Relaxed structures: Sr3Pd8Au

One point defect at a time was put into Sr3Pd8Au: Sr vacancy (20-fold site); Sr vacancy (16-fold site); Au interstitial. The perfect cell has 36 atoms. Its lattice was held, and the atoms relaxed.

Sr3Pd8Au (C2/m), relaxed in r2SCAN:
{"group": "C2/m", "cell": {"a": 9.51, "b": 5.491, "c": 9.56, "beta": 109.36}, "sites": [["Au", "2d", 0, 0.5, 0.5], ["Pd", "4i", 0.0836, 0.5, 0.2482], ["Pd", "4i", 0.1676, 0.5, 0.0022], ["Pd", "8j", 0.1677, 0.2487, 0.7516], ["Sr", "2a", 0, 0, 0], ["Sr", "4i", 0.1384, 0, 0.4153]]}

Sr3Pd8Au (C2/m), relaxed in PBEsol:
{"group": "C2/m", "cell": {"a": 9.422, "b": 5.44, "c": 9.463, "beta": 109.38}, "sites": [["Au", "2d", 0, 0.5, 0.5], ["Pd", "4i", 0.0835, 0.5, 0.2479], ["Pd", "4i", 0.1674, 0.5, 0.0019], ["Pd", "8j", 0.1678, 0.2487, 0.7521], ["Sr", "2a", 0, 0, 0], ["Sr", "4i", 0.1387, 0, 0.4161]]}

A neutral Sr vacancy (20-fold site) in Sr3Pd8Au (C2/m), 36-atom cell, relaxed in r2SCAN:
{"group": "C2/m", "cell": {"a": 9.51, "b": 16.472, "c": 9.56, "beta": 109.36}, "sites": [["Au", "2d", 0, 0.5, 0.5], ["Au", "4h", 0, 0.1707, 0.5], ["Pd", "4i", 0.0747, 0.5, 0.2274], ["Pd", "4i", 0.2002, 0.5, 0.0031], ["Pd", "8j", 0.0857, 0.1714, 0.2516], ["Pd", "8j", 0.1522, 0.1509, 0.0013], ["Pd", "8j", 0.162, 0.4143, 0.7483], ["Pd", "8j", 0.1725, 0.2504, 0.7701], ["Pd", "8j", 0.173, 0.085, 0.7464], ["Sr", "4g", 0, 0.3335, 0], ["Sr", "4i", 0.1183, 0, 0.3699], ["Sr", "8j", 0.1417, 0.3362, 0.4179]]}

A neutral Sr vacancy (20-fold site) in Sr3Pd8Au (C2/m), 36-atom cell, relaxed in PBEsol:
{"group": "C2/m", "cell": {"a": 9.422, "b": 16.32, "c": 9.463, "beta": 109.38}, "sites": [["Au", "2d", 0, 0.5, 0.5], ["Au", "4h", 0, 0.1711, 0.5], ["Pd", "4i", 0.0752, 0.5, 0.2281], ["Pd", "4i", 0.1992, 0.5, 0.0031], ["Pd", "8j", 0.0858, 0.1706, 0.2515], ["Pd", "8j", 0.1523, 0.1509, 0.001], ["Pd", "8j", 0.1626, 0.4145, 0.7486], ["Pd", "8j", 0.1716, 0.0846, 0.7459], ["Pd", "8j", 0.1727, 0.2503, 0.7707], ["Sr", "4g", 0, 0.3334, 0], ["Sr", "4i", 0.1226, 0, 0.3793], ["Sr", "8j", 0.1411, 0.3356, 0.4177]]}

A neutral Sr vacancy (16-fold site) in Sr3Pd8Au (C2/m), 36-atom cell, relaxed in r2SCAN:
35
Lattice="0 9.5101 0 8.236 4.7551 0 -2.7453 -1.585 -9.0194" pbc="T T T"
Pd 2.786 4.787 -8.994
Pd 0.033 6.359 -9.015
Pd 0.048 9.529 -8.994
Pd 5.398 9.457 -8.992
Sr 2.727 7.914 -8.719
Pd -1.359 0.794 -6.823
Pd 1.37 0.806 -6.763
Pd 2.753 3.181 -6.823
Pd -1.399 5.532 -6.83
Pd 1.373 5.534 -6.771
Pd 4.128 5.539 -6.763
Pd -0.012 7.932 -6.771
Pd 5.484 7.922 -6.751
Pd 4.112 10.299 -6.751
Sr -0.003 3.171 -5.257
Sr 5.49 12.677 -5.257
Au 2.744 1.671 -4.51
Au -0.071 6.299 -4.528
Au 5.564 6.296 -4.51
Sr 2.744 5.05 -3.897
Sr 0.255 9.361 -3.897
Sr 5.258 9.376 -3.828
Pd 4.108 2.436 -2.258
Pd -0.042 4.738 -2.268
Pd 6.91 7.095 -2.258
Pd 6.828 11.86 -2.268
Pd 1.382 2.428 -2.237
Pd 5.54 4.738 -2.237
Pd 4.131 7.115 -2.174
Pd 2.736 9.531 -2.174
Pd 1.351 7.12 -2.148
Sr 2.748 4.77 -0.03
Pd 8.202 7.957 -0.033
Sr 0.014 9.505 -0.03
Pd 5.502 12.634 -0.033

A neutral Sr vacancy (16-fold site) in Sr3Pd8Au (C2/m), 36-atom cell, relaxed in PBEsol:
35
Lattice="0 9.4222 0 8.1598 4.7111 0 -2.7199 -1.5704 -8.927" pbc="T T T"
Pd 2.751 4.732 -8.904
Pd 0.024 6.295 -8.923
Pd 0.034 9.438 -8.904
Pd 5.369 9.381 -8.903
Sr 2.706 7.844 -8.669
Pd -1.382 5.483 -6.751
Pd -1.348 0.786 -6.746
Pd 1.358 0.793 -6.7
Pd 2.727 3.151 -6.746
Pd 1.364 5.487 -6.705
Pd 4.086 5.491 -6.7
Pd -0.006 7.86 -6.705
Pd 5.432 7.85 -6.69
Pd 4.075 10.201 -6.69
Sr -0.002 3.142 -5.199
Sr 5.44 12.56 -5.199
Au 2.719 1.636 -4.464
Au 5.496 6.248 -4.464
Au -0.054 6.25 -4.477
Sr 2.719 4.97 -3.849
Sr 0.224 9.292 -3.849
Sr 5.233 9.303 -3.792
Pd 1.367 2.399 -2.214
Pd 4.073 2.405 -2.228
Pd -0.036 4.695 -2.235
Pd 5.481 4.696 -2.214
Pd 6.839 7.036 -2.228
Pd 4.09 7.053 -2.157
Pd 2.713 9.438 -2.157
Pd 6.768 11.754 -2.235
Pd 1.343 7.057 -2.14
Sr 2.721 4.723 -0.023
Pd 8.136 7.875 -0.028
Sr 0.011 9.417 -0.023
Pd 5.448 12.531 -0.028
